Relaxed structures: P63/mmc Ti(10-11) on F-43m BeTe(110)

6 cells of Ti(10-11) on 4 of BeTe(110), with [1-10-1] along [1-1-2]; the film is strained by +0.7% and −3.7% in the plane and +1.9% along its normal. The learned potential PET-MAD placed the film on the substrate, for up to three pairs of terminations. DFT then relaxed up to 6 Å on each side of the interface, with the rest of the substrate held and the rest of the film rigid, and the same atoms of each slab alone.

The interface (Be40Te40Ti72), relaxed in r2SCAN+rVV10:
152
Lattice="3.9915 5.6448 0 -11.9745 5.6448 0 0 0 44.8" pbc="T T F"
Te 0.005 1.301 6.618
Te -7.978 6.946 6.618
Te -3.986 6.946 6.618
Te 0.005 6.946 6.618
Be -1.991 2.413 7.259
Be -9.974 8.058 7.259
Be -5.982 8.058 7.259
Be -1.991 8.058 7.259
Be 0.002 0.013 8.7
Be -7.981 5.658 8.7
Be -3.989 5.658 8.7
Be 0.002 5.658 8.7
Te -5.985 4.237 8.782
Te -1.993 4.237 8.782
Te 1.998 4.237 8.782
Te -5.985 9.881 8.782
Te 0.002 1.399 10.747
Te -7.981 7.044 10.747
Te -3.99 7.044 10.747
Te 0.002 7.044 10.747
Be -1.994 2.812 10.773
Be -9.977 8.457 10.773
Be -5.985 8.457 10.773
Be -1.994 8.457 10.773
Be 0 0 12.743
Te -5.987 4.234 12.743
Te -1.996 4.234 12.743
Te 1.996 4.234 12.743
Be -7.983 5.645 12.743
Be -3.992 5.645 12.743
Be 0 5.645 12.743
Te -5.987 9.879 12.743
Te 0 1.411 14.739
Be -5.987 2.822 14.739
Be -1.996 2.822 14.739
Be 1.996 2.822 14.739
Te -7.983 7.056 14.739
Te -3.992 7.056 14.739
Te 0 7.056 14.739
Be -5.987 8.467 14.739
Be 0 0 16.735
Te -5.987 4.234 16.735
Te -1.996 4.234 16.735
Te 1.996 4.234 16.735
Be -7.983 5.645 16.735
Be -3.992 5.645 16.735
Be 0 5.645 16.735
Te -5.987 9.879 16.735
Te 0 1.411 18.73
Be -5.987 2.822 18.73
Be -1.996 2.822 18.73
Be 1.996 2.822 18.73
Te -7.983 7.056 18.73
Te -3.992 7.056 18.73
Te 0 7.056 18.73
Be -5.987 8.467 18.73
Be -0.029 0.013 20.746
Te -6.018 4.197 20.7
Te -1.986 4.283 20.673
Be -4.032 5.598 20.671
Be 0.06 5.609 20.704
Te -5.996 9.937 20.721
Te 2.021 4.179 20.755
Be -7.975 5.682 20.765
Be -1.999 8.218 22.502
Be -2.042 2.925 22.636
Te -4.096 6.99 22.63
Te 0.097 7.016 22.679
Be -5.964 8.518 22.657
Te -0.074 1.448 22.768
Te -7.922 7.059 22.834
Be -9.986 8.402 22.754
Te -5.967 3.713 24.579
Te -2.267 4.431 24.683
Be -4.404 5.859 24.782
Te -5.661 9.77 24.813
Be -0.785 0.608 24.931
Te 1.66 4.022 24.895
Be -7.448 5.688 24.891
Be 0.874 6.62 25.007
Ti -0.452 4.859 26.718
Ti -6.495 7.722 26.685
Ti -1.045 7.722 26.726
Ti 0.224 2.071 26.824
Ti -3.824 8.593 26.811
Ti -5.827 5.083 26.903
Ti -7.275 10.544 26.896
Ti -2.461 2.83 26.98
Ti -3.138 5.83 27.074
Ti 2.14 5.835 27.057
Ti -8.581 5.818 27.157
Ti -9.108 8.532 27.172
Ti -4.392 3.855 28.942
Ti 0.905 3.853 29.025
Ti -10.385 6.686 29.023
Ti -5.017 6.717 28.973
Ti 0.219 6.681 28.994
Ti -5.703 9.466 28.962
Ti -1.749 4.647 29.241
Ti -2.438 7.571 29.193
Ti -1.105 1.811 29.293
Ti -7.074 4.672 29.335
Ti -7.669 7.505 29.286
Ti -8.394 10.308 29.407
Ti -2.91 2.807 31.244
Ti -8.892 5.614 31.228
Ti -3.553 5.627 31.203
Ti 1.738 5.613 31.268
Ti -9.555 8.421 31.252
Ti -4.235 8.43 31.267
Ti 0.412 0.768 31.57
Ti -5.575 3.59 31.57
Ti -0.253 3.59 31.57
Ti -6.24 6.412 31.57
Ti -0.918 6.412 31.57
Ti -6.906 9.235 31.57
Ti -1.425 1.708 33.5
Ti -7.413 4.531 33.5
Ti -2.091 4.531 33.5
Ti -8.078 7.353 33.5
Ti -2.756 7.353 33.5
Ti -8.743 10.175 33.5
Ti -4.093 2.504 33.823
Ti 1.229 2.504 33.823
Ti -10.08 5.326 33.823
Ti -4.758 5.326 33.823
Ti 0.564 5.326 33.823
Ti -5.423 8.149 33.823
Ti 0.036 0.612 35.74
Ti -5.952 3.434 35.74
Ti -0.63 3.434 35.74
Ti -6.617 6.257 35.74
Ti -1.295 6.257 35.74
Ti -7.282 9.079 35.74
Ti -2.619 1.436 36.149
Ti -8.606 4.258 36.149
Ti -3.284 4.258 36.149
Ti 2.038 4.258 36.149
Ti -9.272 7.081 36.149
Ti -3.95 7.081 36.149
Ti -4.548 2.314 37.867
Ti 0.774 2.314 37.867
Ti -10.535 5.136 37.867
Ti -5.213 5.136 37.867
Ti 0.109 5.136 37.867
Ti -5.879 7.959 37.867
Ti -1.876 3.108 38.222
Ti -7.864 5.931 38.222
Ti -2.542 5.931 38.222
Ti 2.78 5.931 38.222
Ti -8.529 8.753 38.222
Ti -3.207 8.753 38.222

The strained slab of P63/mmc Ti(10-11) alone (Ti72), relaxed in r2SCAN+rVV10:
72
Lattice="3.9915 5.6448 0 -11.9745 5.6448 0 0 0 25.6" pbc="T T F"
Ti 0.155 2.039 7.067
Ti -5.835 4.862 7.07
Ti -0.513 4.863 7.07
Ti -6.499 7.684 7.067
Ti -1.176 7.684 7.067
Ti -7.165 10.507 7.069
Ti -8.457 5.755 7.447
Ti -3.136 5.755 7.442
Ti 2.187 5.754 7.446
Ti -9.121 8.576 7.449
Ti -3.799 8.577 7.449
Ti -2.467 2.932 7.453
Ti -4.419 3.745 9.212
Ti 0.904 3.744 9.212
Ti -10.405 6.566 9.213
Ti -5.082 6.566 9.213
Ti 0.239 6.566 9.214
Ti -5.748 9.389 9.212
Ti -1.084 1.806 9.583
Ti -7.073 4.63 9.583
Ti -1.751 4.631 9.583
Ti -7.737 7.452 9.583
Ti -2.415 7.451 9.582
Ti -8.402 10.275 9.583
Ti -2.915 2.737 11.508
Ti -8.902 5.56 11.509
Ti -3.58 5.56 11.509
Ti 1.743 5.559 11.509
Ti -9.567 8.382 11.508
Ti -4.245 8.382 11.508
Ti 0.406 0.727 11.836
Ti -5.581 3.55 11.836
Ti -0.259 3.55 11.836
Ti -6.246 6.372 11.836
Ti -0.924 6.372 11.836
Ti -6.911 9.194 11.836
Ti -1.431 1.668 13.767
Ti -7.418 4.49 13.767
Ti -2.096 4.49 13.767
Ti -8.084 7.313 13.767
Ti -2.762 7.313 13.767
Ti -8.749 10.135 13.767
Ti -4.098 2.463 14.089
Ti 1.224 2.463 14.089
Ti -10.086 5.286 14.089
Ti -4.764 5.286 14.089
Ti 0.558 5.286 14.089
Ti -5.429 8.108 14.089
Ti 0.03 0.571 16.007
Ti -5.957 3.394 16.007
Ti -0.635 3.394 16.007
Ti -6.623 6.216 16.007
Ti -1.301 6.216 16.007
Ti -7.288 9.039 16.007
Ti -2.625 1.396 16.416
Ti -8.612 4.218 16.416
Ti -3.29 4.218 16.416
Ti 2.032 4.218 16.416
Ti -9.277 7.041 16.416
Ti -3.955 7.041 16.416
Ti -4.554 2.274 18.134
Ti 0.768 2.274 18.134
Ti -10.541 5.096 18.134
Ti -5.219 5.096 18.134
Ti 0.103 5.096 18.134
Ti -5.884 7.919 18.134
Ti -1.882 3.068 18.489
Ti -7.869 5.89 18.489
Ti -2.547 5.89 18.489
Ti 2.775 5.89 18.489
Ti -8.535 8.713 18.489
Ti -3.213 8.713 18.489
